Relaxed point defects in GaInS2 (R3m)

Each is one defect in a periodic cell, named by the atoms that it adds and removes. Nearby atoms may have rearranged, and its site needn't be the most stable one. Unless it was free, the lattice is the bulk crystal's, which may come from another functional.

One S vacancy (Ga12In12S23, charge -2), relaxed in r2SCAN+rVV10:
47
Lattice="1.8569 7.5047 7.9889 7.4278 -2.1442 7.9889 9.2847 -1.0721 -7.9889" pbc="T T T"
In 9.647 -1.204 -5.294
S 7.636 -0.057 -4.157
S 14.774 -2.101 -1.124
S 9.251 1.047 -0.978
S 5.532 1.076 -0.963
S 12.942 1.092 -0.998
S 11.134 4.253 -1.032
Ga 7.365 0.009 0.046
Ga 11.119 0.017 0.044
Ga 5.554 3.219 0.047
Ga 9.301 3.222 -0.006
Ga 12.973 3.248 0.04
Ga 3.593 0.068 0.147
In 14.978 -0.067 2.548
In 9.297 3.193 2.607
In 7.57 6.447 2.594
In 7.31 0.004 2.665
In 11.174 0.027 2.655
In 3.188 0.311 2.726
In 2.102 2.983 2.701
In 5.551 3.203 2.678
In 13.051 3.247 2.669
S 13.124 1.023 3.843
S 16.839 0.961 3.836
S 11.243 -2.134 3.859
S 9.247 1.032 3.877
S 5.455 1.058 3.916
S 7.463 4.309 3.863
S 14.883 4.383 3.878
S 11.115 4.12 3.976
S 3.793 4.41 3.956
S 7.341 2.206 6.898
S 9.211 -1.034 7.006
S 14.858 2.149 7.001
S 11.17 2.159 6.976
S 5.54 5.404 7.042
S 9.25 5.36 7.035
S 12.974 5.39 7
Ga 5.548 1.073 7.913
Ga 7.359 4.275 8.019
Ga 11.131 4.276 7.992
Ga 14.877 4.323 7.96
Ga 9.216 1.15 8.061
Ga 18.459 4.293 8.06
In 7.42 4.25 10.646
In 11.188 4.319 10.602
S 9.301 5.343 11.867

One Ga vacancy (Ga11In12S24, charge -3), relaxed in r2SCAN+rVV10:
47
Lattice="1.8569 7.5047 7.9889 7.4278 -2.1442 7.9889 9.2847 -1.0721 -7.9889" pbc="T T T"
In 9.281 -1.051 -5.942
S 7.482 -0.03 -4.079
S 11.076 -0.035 -4.085
S 14.738 -2.082 -1.057
S 11.14 4.148 -1.063
S 9.268 1.025 -0.952
S 5.627 1.069 -0.953
S 12.998 1.064 -0.958
Ga 14.815 -0.105 0.019
Ga 11.151 0.005 0.021
Ga 3.667 0.071 0.022
Ga 5.608 3.231 0.017
Ga 9.383 3.237 -0.003
Ga 12.891 3.223 0.008
Ga 7.438 -0.017 0.05
In 14.848 -0.062 2.648
In 5.588 3.224 2.632
In 12.938 3.247 2.633
In 9.347 3.263 2.624
In 3.65 0.032 2.653
In 7.425 0.001 2.669
In 11.155 0.01 2.655
In 1.861 3.151 2.657
S 11.159 -2.143 3.914
S 5.563 1.085 3.911
S 9.287 1.095 3.906
S 13.003 1.087 3.921
S 16.71 1.056 3.901
S 3.729 4.283 3.91
S 7.44 4.298 3.887
S 14.838 4.291 3.895
S 11.141 4.374 3.882
S 9.445 -0.983 6.936
S 11.179 2.191 7.044
S 14.882 2.158 7.039
S 9.257 5.336 7.046
S 12.958 5.368 7.034
S 7.429 2.114 7.07
S 5.556 5.36 7.066
Ga 9.333 0.99 8.014
Ga 7.389 4.255 8.038
Ga 11.143 4.306 8.043
Ga 14.925 4.363 7.993
In 14.924 4.328 10.622
In 7.413 4.277 10.651
In 11.146 4.294 10.66
S 9.277 5.358 11.927

One Ga vacancy (Ga11In12S24, charge -2, atomic moments summing to 0.7 μB), loosely relaxed in r2SCAN+rVV10:
47
Lattice="1.8569 7.5047 7.9889 7.4278 -2.1442 7.9889 9.2847 -1.0721 -7.9889" pbc="T T T"
In 9.276 -1.059 -6.251
S 7.574 -0.077 -4.382
S 10.986 -0.085 -4.388
S 9.282 1.015 -0.992
S 12.977 1.041 -1.026
S 5.634 1.078 -0.976
S 11.146 4.259 -0.814
S 14.87 -2.16 -0.735
Ga 3.74 0.034 0.032
Ga 11.15 -0.001 0.022
Ga 14.808 -0.012 0.033
Ga 5.604 3.23 0.031
Ga 9.324 3.181 0.011
Ga 12.959 3.168 0.019
Ga 7.448 -0.005 0.058
In 3.736 -0.007 2.635
In 14.843 0.044 2.644
In 9.273 3.208 2.62
In 13.015 3.196 2.631
In 7.436 0.012 2.687
In 11.153 0.014 2.663
In 5.57 3.221 2.663
S 11.144 4.471 3.607
S 7.429 4.286 3.932
S 14.849 4.296 3.943
S 11.147 -2.121 3.962
S 5.569 1.08 3.951
S 9.3 1.085 3.952
S 12.985 1.075 3.975
S 16.712 1.077 3.957
S 3.722 4.289 3.96
S 7.427 2.135 7.03
S 14.868 2.149 7.025
S 11.184 2.189 7.018
S 5.573 5.35 7.039
S 12.959 5.373 7.004
S 9.274 5.345 7.058
S 9.312 -1.059 7.217
Ga 9.33 1.076 8.024
Ga 7.398 4.26 8.042
Ga 14.838 4.325 8.023
Ga 11.152 4.3 8.056
In 9.285 1.107 10.632
In 14.827 4.286 10.629
In 7.416 4.285 10.667
In 11.149 4.297 10.686
S 9.278 5.367 11.939

One In vacancy (Ga12In11S24, charge -1), relaxed in r2SCAN+rVV10:
47
Lattice="1.8569 7.5047 7.9889 7.4278 -2.1442 7.9889 9.2847 -1.0721 -7.9889" pbc="T T T"
S 8.176 -0.446 -5.553
S 11.078 -0.047 -4.042
S 14.755 -2.059 -1.122
S 12.88 1.244 -1.068
S 9.198 1.132 -0.978
S 5.465 1.063 -0.904
S 11.032 4.468 -0.623
Ga 11.091 0.045 -0.076
Ga 7.373 0.04 0.074
Ga 5.527 3.23 0.055
Ga 3.662 -0.013 0.247
Ga 9.158 3.224 0.177
Ga 12.968 3.265 0.217
Ga 16.373 -3.013 0.27
In 15 -0.053 2.374
In 11.198 -0.021 2.547
In 7.453 -0.003 2.683
In 5.613 3.246 2.682
In 1.906 3.122 2.776
In 9.403 3.222 2.796
In 13.021 3.151 2.84
In 3.654 0.004 2.855
S 11.351 -2.186 3.77
S 13.155 0.815 3.837
S 9.372 0.97 3.925
S 16.669 0.991 3.895
S 3.762 4.353 3.933
S 7.481 4.389 3.894
S 5.64 1.112 3.96
S 14.956 4.223 3.996
S 11.224 4.264 3.972
S 12.878 5.42 6.842
S 14.797 2.09 6.949
S 7.448 2.225 6.934
S 11.098 2.127 7.017
S 9.228 5.416 7.018
S 5.504 5.407 7.106
S 9.093 -1.078 7.361
Ga 5.478 1.214 7.797
Ga 14.713 4.315 7.781
Ga 7.392 4.317 8.032
Ga 11.111 4.311 7.952
Ga 9.23 1.169 8.149
In 14.969 4.2 10.344
In 7.469 4.231 10.649
In 11.236 4.291 10.577
S 9.36 5.318 11.877

One In vacancy (Ga12In11S24, charge -2, atomic moments summing to 0.6 μB), relaxed in r2SCAN+rVV10:
47
Lattice="1.8569 7.5047 7.9889 7.4278 -2.1442 7.9889 9.2847 -1.0721 -7.9889" pbc="T T T"
S 8.623 -0.738 -5.871
S 11.189 -0.029 -3.856
S 14.729 -2.05 -1.217
S 12.906 1.21 -0.984
S 5.5 1.08 -0.904
S 9.206 1.133 -0.927
S 11.075 4.355 -0.884
Ga 16.472 -3.092 -0.048
Ga 11.095 0.044 0.012
Ga 7.377 0.031 0.092
Ga 5.556 3.253 0.07
Ga 3.65 0.016 0.188
Ga 9.223 3.275 0.151
Ga 12.938 3.277 0.184
In 14.824 -0.374 2.497
In 11.14 0.029 2.645
In 7.413 -0.004 2.693
In 5.634 3.336 2.686
In 3.632 0.033 2.822
In 1.834 3.018 2.765
In 12.934 3.238 2.817
In 9.42 3.359 2.775
S 16.573 0.873 3.845
S 11.198 -2.14 3.851
S 13.08 0.954 3.866
S 9.27 1.079 3.908
S 5.618 1.169 3.923
S 14.924 4.235 3.947
S 3.694 4.329 3.889
S 7.495 4.535 3.851
S 11.193 4.204 4.162
S 12.894 5.428 6.918
S 14.821 2.143 6.997
S 7.439 2.175 6.987
S 9.218 5.406 7.033
S 9.201 -1.073 7.119
S 11.099 2.132 7.068
S 5.522 5.393 7.114
Ga 5.488 1.129 7.919
Ga 14.771 4.367 7.908
Ga 7.395 4.28 8.047
Ga 11.109 4.324 7.985
Ga 9.235 1.082 8.134
In 15.13 4.524 10.489
In 11.187 4.304 10.601
In 7.404 4.144 10.654
S 9.272 5.304 11.875

One interstitial S atom (Ga12In12S25, charge -2), loosely relaxed in r2SCAN+rVV10:
49
Lattice="1.8569 7.5047 7.9889 7.4278 -2.1442 7.9889 9.2847 -1.0721 -7.9889" pbc="T T T"
In 9.335 -1.202 -5.493
S 11.092 -0.05 -4.165
S 7.468 -0.137 -4.102
S 12.96 0.656 -1.376
S 14.796 -2.201 -1.129
S 11.131 4.315 -1.052
S 9.333 1.038 -1.004
S 5.715 1.116 -0.989
Ga 11.268 -0.057 -0.111
Ga 14.659 -0.067 -0.073
Ga 7.507 -0.029 0.016
Ga 3.821 0.09 -0.035
Ga 5.589 3.208 0.03
Ga 9.381 3.208 -0.04
S 13.346 2.321 1.3
In 11.229 -0.037 2.526
In 3.625 -0.096 2.55
In 7.449 -0.062 2.618
In 14.751 -0.127 2.566
In 5.537 3.157 2.635
In 9.316 3.152 2.579
In 7.46 6.373 2.604
In 13.052 3.006 3.592
S 11.13 -2.216 3.826
S 5.578 1.004 3.839
S 9.344 1.006 3.836
S 16.608 1.039 3.805
S 3.673 4.213 3.918
S 7.433 4.207 3.851
S 11.025 4.282 4.026
S 14.99 4.378 4.128
S 12.961 0.654 4.245
S 5.648 5.536 6.897
S 9.262 -1.058 7.021
S 11.114 2.087 6.998
S 14.866 2.105 7.011
S 12.933 5.208 7.006
S 9.281 5.329 7.017
S 7.335 2.148 7.053
Ga 18.437 4.284 7.906
Ga 9.21 1.071 7.99
Ga 11.095 4.21 8.023
Ga 14.87 4.263 7.966
Ga 7.315 4.354 7.973
Ga 3.762 5.506 8.579
In 9.235 1.045 10.599
In 11.115 4.204 10.621
In 7.319 4.287 10.58
S 9.264 5.294 11.862

One interstitial S atom (Ga12In12S25, charge -1, atomic moments summing to 0.6 μB), loosely relaxed in r2SCAN+rVV10:
49
Lattice="1.8569 7.5047 7.9889 7.4278 -2.1442 7.9889 9.2847 -1.0721 -7.9889" pbc="T T T"
In 9.291 -1.158 -5.435
S 11.101 -0.052 -4.151
S 7.449 -0.085 -4.12
S 12.974 0.656 -1.346
S 11.066 4.328 -1.166
S 14.852 -2.221 -1.036
S 9.325 1.018 -1.006
S 5.636 1.074 -0.94
Ga 11.266 -0.077 -0.096
Ga 14.677 -0.06 -0.055
Ga 3.746 0.029 -0.002
Ga 7.488 -0.037 0.021
Ga 5.573 3.201 0.03
Ga 9.361 3.174 -0.04
S 13.173 2.388 1.344
In 11.229 -0.035 2.542
In 3.69 -0.059 2.618
In 14.753 -0.065 2.575
In 7.473 -0.047 2.617
In 5.553 3.183 2.634
In 9.34 3.171 2.582
In 7.438 6.37 2.614
In 13.023 3.072 3.662
S 5.599 1.024 3.847
S 9.356 1.03 3.838
S 16.63 1.046 3.815
S 11.134 -2.206 3.851
S 3.685 4.223 3.918
S 7.45 4.207 3.859
S 11 4.334 4.066
S 15.007 4.38 4.138
S 12.973 0.703 4.247
S 5.686 5.502 6.817
S 9.279 -1.06 6.997
S 7.348 2.135 7.038
S 11.112 2.089 6.996
S 14.863 2.082 7.008
S 12.949 5.199 7.001
S 9.279 5.324 7.017
Ga 18.529 4.258 7.936
Ga 9.22 1.073 7.993
Ga 11.107 4.21 8.023
Ga 14.87 4.237 7.983
Ga 7.35 4.315 7.976
Ga 3.736 5.272 8.131
In 9.251 1.048 10.604
In 11.125 4.219 10.625
In 7.342 4.292 10.59
S 9.269 5.313 11.86

One interstitial Ga atom (Ga13In12S24, charge +3), relaxed in r2SCAN+rVV10:
49
Lattice="1.8569 7.5047 7.9889 7.4278 -2.1442 7.9889 9.2847 -1.0721 -7.9889" pbc="T T T"
In 9.274 -1.078 -5.372
S 7.451 0.048 -4.087
S 11.142 0.007 -4.106
S 14.842 -2.173 -1.069
S 12.991 1.063 -1.116
S 11.116 4.289 -1.072
S 5.562 1.06 -1.007
S 9.287 1.07 -1.033
Ga 3.703 -0.048 -0.073
Ga 11.163 0.014 -0.09
Ga 7.432 -0.014 0.009
Ga 5.403 3.114 0.11
Ga 9.441 3.126 0.08
In 14.857 -0.103 2.437
In 12.904 3.273 2.43
In 11.024 -0.066 2.554
In 7.432 0.005 2.636
In 3.719 0.094 2.57
In 1.951 3.184 2.571
In 5.566 3.213 2.729
In 9.308 3.208 2.694
In 7.429 6.45 2.699
S 13.076 1.125 3.844
S 11.138 -2.112 3.928
S 5.557 1.026 3.931
S 9.307 1.053 3.928
S 16.617 1.125 3.859
S 14.85 4.178 3.857
S 3.675 4.306 3.936
S 7.441 4.292 3.916
S 11.195 4.289 3.905
Ga 14.839 2.14 4.934
S 7.432 2.144 6.875
S 5.577 5.36 6.873
S 9.328 5.376 6.924
S 9.27 -1.084 6.987
S 11.135 2.133 6.976
S 13.004 5.358 6.962
S 14.842 2.126 7.206
Ga 5.572 1.076 7.825
Ga 3.72 4.286 7.82
Ga 7.45 4.3 7.83
Ga 9.24 1.085 7.912
Ga 11.139 4.29 8
Ga 18.548 4.275 7.982
Ga 14.856 4.459 8.073
In 7.524 4.344 10.429
In 11.152 4.291 10.626
S 9.259 5.344 11.871

One interstitial In atom (Ga12In13S24, charge +3), relaxed in r2SCAN+rVV10:
49
Lattice="1.8569 7.5047 7.9889 7.4278 -2.1442 7.9889 9.2847 -1.0721 -7.9889" pbc="T T T"
Ga 9.368 -1.05 -7.757
In 9.313 -1.063 -5.164
S 11.204 0.042 -4.015
S 7.454 0.082 -3.989
S 12.99 1.059 -1.062
S 5.556 1.072 -1.023
S 9.307 1.115 -0.97
S 14.857 -2.256 -0.83
S 11.064 4.318 -0.847
Ga 3.696 -0.012 -0.041
Ga 7.432 0.002 -0.037
Ga 11.147 -0.012 0.022
Ga 5.479 3.168 0.021
Ga 9.301 3.122 0.255
In 11.11 -0.023 2.644
In 14.784 -0.034 2.586
In 3.719 0.075 2.592
In 7.42 0.064 2.59
In 1.934 3.186 2.587
In 12.934 3.173 2.574
In 5.603 3.24 2.674
In 9.313 3.188 2.859
In 7.415 6.456 2.86
S 16.71 1.196 3.704
S 14.952 4.226 3.716
S 5.574 1.064 3.898
S 12.996 1.073 3.88
S 3.706 4.301 3.905
S 11.057 -2.123 3.981
S 9.261 0.98 3.978
S 7.419 4.273 4.025
S 11.232 4.266 4.007
In 16.689 3.207 5.401
S 7.437 2.074 6.838
S 5.523 5.397 6.829
S 9.37 5.409 6.843
S 11.136 2.13 6.948
S 9.232 -1.107 6.994
S 13.058 5.335 7.01
S 14.944 2.181 7.174
Ga 7.453 4.301 7.585
Ga 9.275 1.06 7.946
Ga 5.58 1.162 7.925
Ga 3.8 4.251 7.929
Ga 11.146 4.287 7.941
Ga 14.781 4.323 8.245
In 7.434 4.306 10.14
In 11.199 4.251 10.574
S 9.165 5.288 11.728

One interstitial In atom (Ga12In13S24, charge +2, atomic moments summing to 0.7 μB), relaxed in r2SCAN+rVV10:
49
Lattice="1.8569 7.5047 7.9889 7.4278 -2.1442 7.9889 9.2847 -1.0721 -7.9889" pbc="T T T"
Ga 9.357 -1.048 -7.785
In 9.318 -1.057 -5.194
S 11.212 0.033 -4.035
S 7.453 0.074 -4.009
S 5.562 1.082 -1.037
S 9.314 1.118 -0.98
S 12.992 1.065 -1.049
S 14.859 -2.176 -0.798
S 11.1 4.299 -0.837
Ga 3.707 0 -0.056
Ga 7.435 0.017 -0.048
Ga 11.155 0.001 0.026
Ga 5.48 3.158 0.074
Ga 9.29 3.143 0.223
In 14.769 -0.001 2.61
In 3.72 0.066 2.565
In 7.419 0.067 2.569
In 1.927 3.171 2.561
In 12.943 3.166 2.592
In 11.127 -0.01 2.653
In 5.576 3.199 2.708
In 9.306 3.193 2.824
In 7.42 6.448 2.83
S 16.729 1.149 3.69
S 14.938 4.235 3.685
S 5.568 1.023 3.923
S 12.984 1.081 3.936
S 3.684 4.3 3.9
S 11.068 -2.128 3.964
S 9.259 0.992 3.961
S 7.413 4.269 4.012
S 11.212 4.276 3.991
In 16.696 3.224 5.418
S 7.423 2.082 6.864
S 5.521 5.385 6.859
S 9.375 5.406 6.864
S 9.236 -1.111 6.975
S 11.149 2.121 6.961
S 13.067 5.352 7.004
S 14.869 2.148 7.203
Ga 7.452 4.302 7.622
Ga 9.277 1.055 7.933
Ga 11.17 4.284 7.937
Ga 5.565 1.177 7.986
Ga 3.786 4.242 7.971
Ga 14.796 4.318 8.221
In 7.435 4.278 10.168
In 11.21 4.246 10.554
S 9.208 5.306 11.667

S in place of one Ga atom (Ga11In12S25, charge +1), loosely relaxed in r2SCAN+rVV10:
48
Lattice="1.8569 7.5047 7.9889 7.4278 -2.1442 7.9889 9.2847 -1.0721 -7.9889" pbc="T T T"
In 9.281 -1.072 -5.568
S 7.466 -0.028 -4.288
S 11.099 -0.022 -4.302
S 9.28 0.989 -1.005
S 13 1.038 -1.019
S 5.618 1.073 -0.996
S 11.128 4.066 -0.952
S 14.748 -2.064 -0.892
Ga 3.805 -0.021 0.032
Ga 11.149 -0.009 0.044
Ga 9.207 3.102 0.034
Ga 13.062 3.147 0.041
Ga 5.567 3.213 0.034
Ga 7.44 -0.032 0.057
In 3.79 -0.038 2.624
In 9.202 3.157 2.627
In 13.067 3.175 2.638
In 7.438 -0.005 2.686
In 11.149 0.003 2.666
In 14.858 0.091 2.675
In 5.555 3.208 2.663
S 11.13 4.333 3.689
S 5.567 1.072 3.946
S 7.418 4.275 3.945
S 11.146 -2.13 3.961
S 9.3 1.067 3.958
S 12.986 1.077 3.971
S 16.719 1.088 3.975
S 3.717 4.291 3.957
S 14.852 4.297 3.952
S 9.44 -0.938 7.038
S 14.845 2.124 6.986
S 7.429 2.17 6.991
S 11.174 2.201 7.005
S 5.582 5.351 6.992
S 9.279 5.351 7.012
S 12.968 5.37 6.999
Ga 9.318 1.204 8.04
Ga 14.737 4.23 8.049
Ga 7.432 4.298 8.034
Ga 5.574 1.191 8.069
Ga 11.13 4.322 8.06
In 9.285 1.169 10.632
In 14.774 4.242 10.64
In 7.436 4.301 10.668
In 11.133 4.308 10.69
S 9.275 5.369 11.971
S 9.246 5.382 15.638

S in place of one In atom (Ga12In11S25, charge +3), loosely relaxed in r2SCAN+rVV10:
48
Lattice="1.8569 7.5047 7.9889 7.4278 -2.1442 7.9889 9.2847 -1.0721 -7.9889" pbc="T T T"
S 9.285 -1.074 -4.976
S 7.665 -0.15 -4.053
S 10.896 -0.138 -4.048
S 14.77 -2.101 -1.094
S 11.143 4.162 -1.138
S 5.609 1.049 -0.951
S 9.275 1.063 -0.906
S 12.99 1.065 -0.941
Ga 3.72 -0.026 -0.036
Ga 5.573 3.207 0.032
Ga 9.262 3.25 -0.028
Ga 7.435 0.002 0.128
Ga 11.14 -0.004 0.093
In 3.707 -0.056 2.585
In 14.882 0.034 2.606
In 13.024 3.227 2.605
In 9.239 3.277 2.59
In 7.439 6.356 2.586
In 11.131 -0.016 2.698
In 5.565 3.207 2.655
In 7.427 0.105 2.766
S 13.018 1.087 3.922
S 11.272 -2.167 3.979
S 16.706 1.038 3.96
S 5.453 1.076 3.96
S 9.34 1.196 3.969
S 3.658 4.179 3.952
S 7.427 4.287 3.952
S 14.813 4.301 3.958
S 11.132 4.577 3.961
S 9.404 -1.009 6.86
S 14.839 2.132 6.961
S 7.425 2.176 7.007
S 11.147 2.178 7.049
S 5.598 5.334 7.005
S 9.302 5.372 7.11
S 12.978 5.354 7.073
Ga 5.597 1.073 7.972
Ga 9.265 1.084 7.956
Ga 14.86 4.248 7.963
Ga 3.72 4.31 7.969
Ga 7.45 4.301 8.069
Ga 11.144 4.296 8.113
In 9.227 1.091 10.573
In 7.4 4.277 10.715
In 11.231 4.232 10.753
S 9.317 5.379 12.047
Ga 9.299 5.356 14.466

S in place of one In atom (Ga12In11S25, charge +1), loosely relaxed in r2SCAN+rVV10:
48
Lattice="1.8569 7.5047 7.9889 7.4278 -2.1442 7.9889 9.2847 -1.0721 -7.9889" pbc="T T T"
S 9.277 -0.851 -5.74
S 7.73 -0.154 -4.568
S 10.828 -0.192 -4.54
S 14.797 -2.054 -1.005
S 5.615 1.067 -1.011
S 12.935 1.175 -0.951
S 9.295 1.13 -0.878
S 11.139 4.365 -0.806
Ga 3.782 -0.033 -0.051
Ga 5.582 3.208 0.031
Ga 7.435 0.021 0.092
Ga 11.144 0.026 0.096
Ga 9.249 3.259 0.223
Ga 13.017 3.259 0.228
In 3.77 -0.151 2.531
In 14.889 0.11 2.526
In 7.369 6.276 2.525
In 7.404 -0.003 2.709
In 11.144 -0.037 2.706
In 5.563 3.174 2.651
In 12.907 3.223 2.881
In 9.395 3.267 2.868
S 11.236 -2.224 3.916
S 5.445 1.039 3.927
S 16.726 1.006 3.934
S 3.661 4.211 3.901
S 13.065 0.936 3.962
S 9.272 1.01 3.973
S 7.378 4.273 3.967
S 14.907 4.273 3.967
S 11.164 4.192 4.24
S 7.433 2.207 6.911
S 9.353 -1.02 6.965
S 14.882 2.116 7.004
S 11.181 2.157 6.993
S 5.543 5.322 7.021
S 9.289 5.398 7.035
S 12.987 5.417 6.982
Ga 7.427 -1.983 7.689
Ga 5.559 1.211 7.93
Ga 9.29 1.157 7.93
Ga 14.793 4.27 7.935
Ga 7.439 4.308 8.025
Ga 11.154 4.308 8.006
In 9.25 1.134 10.516
In 11.169 4.25 10.643
In 7.448 4.244 10.66
S 9.312 5.323 11.921

S in place of one In atom (Ga12In11S25, charge +2, atomic moments summing to 0.6 μB), loosely relaxed in r2SCAN+rVV10:
48
Lattice="1.8569 7.5047 7.9889 7.4278 -2.1442 7.9889 9.2847 -1.0721 -7.9889" pbc="T T T"
S 9.291 -1.084 -4.737
S 11.017 -0.083 -3.978
S 7.476 0.042 -4.014
S 14.763 -2.096 -1.095
S 11.142 4.159 -1.138
S 12.986 1.069 -0.975
S 5.586 1.061 -0.943
S 9.271 1.067 -0.914
Ga 3.708 -0.024 -0.009
Ga 5.576 3.215 0.046
Ga 9.263 3.251 0.004
Ga 7.424 -0.009 0.089
Ga 11.143 -0.003 0.075
In 3.682 -0.029 2.612
In 14.861 0.021 2.587
In 13.007 3.215 2.592
In 9.309 3.285 2.627
In 7.48 6.415 2.619
In 11.137 -0.007 2.681
In 7.423 0.081 2.723
In 5.597 3.221 2.662
S 11.217 -2.161 3.946
S 5.49 1.076 3.941
S 9.31 1.15 3.94
S 13.017 1.084 3.903
S 16.703 1.051 3.92
S 3.675 4.205 3.924
S 7.458 4.306 3.937
S 14.833 4.288 3.919
S 11.209 4.318 4.014
S 9.392 -1.017 6.863
S 14.843 2.136 6.974
S 7.438 2.174 6.99
S 5.599 5.347 6.992
S 11.137 2.156 7.054
S 9.303 5.37 7.054
S 12.976 5.35 7.054
Ga 5.593 1.095 7.967
Ga 9.256 1.069 7.982
Ga 3.731 4.303 7.97
Ga 7.455 4.305 8.035
Ga 14.853 4.253 7.991
Ga 11.132 4.293 8.077
In 9.233 1.04 10.6
In 11.208 4.243 10.711
In 7.408 4.274 10.675
S 9.305 5.372 12.032
Ga 9.286 5.352 14.464

Ga in place of one S atom (Ga13In12S23, charge +1), relaxed in r2SCAN+rVV10:
48
Lattice="1.8569 7.5047 7.9889 7.4278 -2.1442 7.9889 9.2847 -1.0721 -7.9889" pbc="T T T"
In 9.593 -0.97 -5.703
S 7.708 -0.031 -4.228
Ga 10.077 -0.313 -2.81
S 14.846 -2.114 -1.11
S 11.152 4.249 -1.108
S 12.943 1.034 -0.997
S 5.629 1.08 -1.046
S 9.286 1.085 -0.69
Ga 3.714 0.009 -0.117
Ga 7.337 -0.036 0.124
Ga 9.314 3.363 0.069
Ga 11.224 0.011 0.253
In 3.501 0.135 2.507
In 1.881 2.949 2.486
In 14.868 0.025 2.572
In 5.606 3.221 2.601
In 13.041 3.191 2.584
In 7.523 6.429 2.646
In 7.347 0.014 2.729
In 9.328 3.33 2.678
In 11.165 -0.008 2.838
S 16.817 0.974 3.789
S 3.643 4.155 3.821
S 14.844 4.399 3.795
S 11.265 4.474 3.794
S 11.196 -2.225 3.938
S 5.395 1.08 3.869
S 9.256 1.152 3.912
S 7.425 4.305 3.935
S 13.085 1.1 3.96
S 9.352 -1.045 6.745
S 7.415 2.151 6.93
S 11.19 2.181 6.947
S 5.573 5.317 6.94
S 14.898 2.176 6.959
S 9.305 5.37 7.013
S 13.013 5.403 7.126
Ga 7.494 -2.116 7.697
Ga 5.574 1.069 7.938
Ga 9.308 1.051 7.859
Ga 13.036 1.089 7.964
Ga 3.708 4.28 7.952
Ga 7.422 4.273 7.981
Ga 14.941 4.29 8.005
Ga 11.121 4.268 8.062
In 7.457 4.293 10.609
In 11.132 4.238 10.674
S 9.288 5.35 11.936

Ga in place of one S atom (Ga13In12S23, charge +3), relaxed in r2SCAN+rVV10:
48
Lattice="1.8569 7.5047 7.9889 7.4278 -2.1442 7.9889 9.2847 -1.0721 -7.9889" pbc="T T T"
In 9.433 -1.013 -5.504
S 7.573 -0.007 -4.167
Ga 10.961 -0.088 -2.742
S 14.863 -2.147 -1.021
S 12.888 1 -0.957
S 5.601 1.061 -1.018
S 11.146 4.282 -1.047
S 11.136 -2.047 -0.888
S 9.373 1.002 -0.884
Ga 3.682 0.006 -0.193
Ga 7.401 -0.054 0.037
Ga 14.849 -0.018 -0.007
Ga 12.971 3.218 0.004
Ga 9.298 3.273 0.018
Ga 11.169 0.004 0.355
In 3.583 0.041 2.477
In 14.829 0.026 2.62
In 5.579 3.221 2.612
In 12.993 3.18 2.632
In 7.405 0.015 2.674
In 9.3 3.249 2.66
In 7.461 6.419 2.662
In 11.136 -0.008 2.944
S 5.412 1.042 3.828
S 16.773 1.004 3.837
S 14.809 4.386 3.845
S 3.635 4.177 3.863
S 7.42 4.278 3.911
S 11.191 4.399 3.856
S 11.156 -2.242 3.98
S 9.215 1.131 3.988
S 13.066 1.101 4.015
S 9.296 -1.067 6.788
S 11.163 2.163 6.948
S 7.39 2.149 6.957
S 14.876 2.146 6.958
S 5.552 5.323 6.963
S 9.267 5.345 6.984
Ga 7.488 -2.123 7.809
Ga 9.284 1.047 7.786
Ga 13.016 1.082 7.982
Ga 7.41 4.281 8.011
Ga 11.081 4.276 8.025
Ga 14.902 4.262 8.008
In 9.278 1.029 10.445
In 7.428 4.31 10.638
In 11.132 4.254 10.663
S 9.284 5.367 11.905

Ga in place of one S atom (Ga13In12S23, charge -3), loosely relaxed in r2SCAN+rVV10:
48
Lattice="1.8569 7.5047 7.9889 7.4278 -2.1442 7.9889 9.2847 -1.0721 -7.9889" pbc="T T T"
In 9.217 -1.048 -5.518
S 11.13 0 -4.216
S 7.429 0.018 -4.014
S 14.768 -2.088 -1.008
S 11.111 4.246 -0.966
S 9.284 1.023 -0.944
S 5.65 1.102 -0.92
S 12.953 1.073 -0.928
Ga 3.433 0.149 -0.185
Ga 14.833 -0.001 0.037
Ga 9.306 3.211 0.02
Ga 12.977 3.249 0.017
Ga 7.412 0.004 0.079
Ga 11.131 0.004 0.068
Ga 5.575 3.234 0.052
In 3.734 -0.037 2.487
In 9.285 3.257 2.626
In 12.999 3.266 2.647
In 7.383 0.009 2.692
In 11.125 0.02 2.68
In 14.845 -0.01 2.667
In 5.552 3.224 2.677
S 11.177 -2.143 3.913
S 16.699 1.041 3.941
S 5.534 1.086 3.944
S 9.26 1.113 3.933
S 12.982 1.104 3.924
S 7.43 4.312 3.92
S 11.129 4.329 3.903
S 3.701 4.278 3.968
S 14.835 4.3 3.965
Ga 9.3 -1.057 6.094
S 11.206 2.21 7.049
S 14.865 2.158 7.036
S 5.546 5.295 6.992
S 7.361 2.183 7.076
S 9.247 5.341 7.108
S 12.979 5.382 7.076
Ga 7.682 -1.943 7.785
Ga 9.281 0.773 7.813
Ga 14.898 4.315 8.015
Ga 7.321 4.274 8.063
Ga 11.131 4.276 8.071
In 9.287 1.118 10.485
In 14.928 4.303 10.617
In 7.379 4.261 10.665
In 11.133 4.26 10.68
S 9.265 5.338 11.934
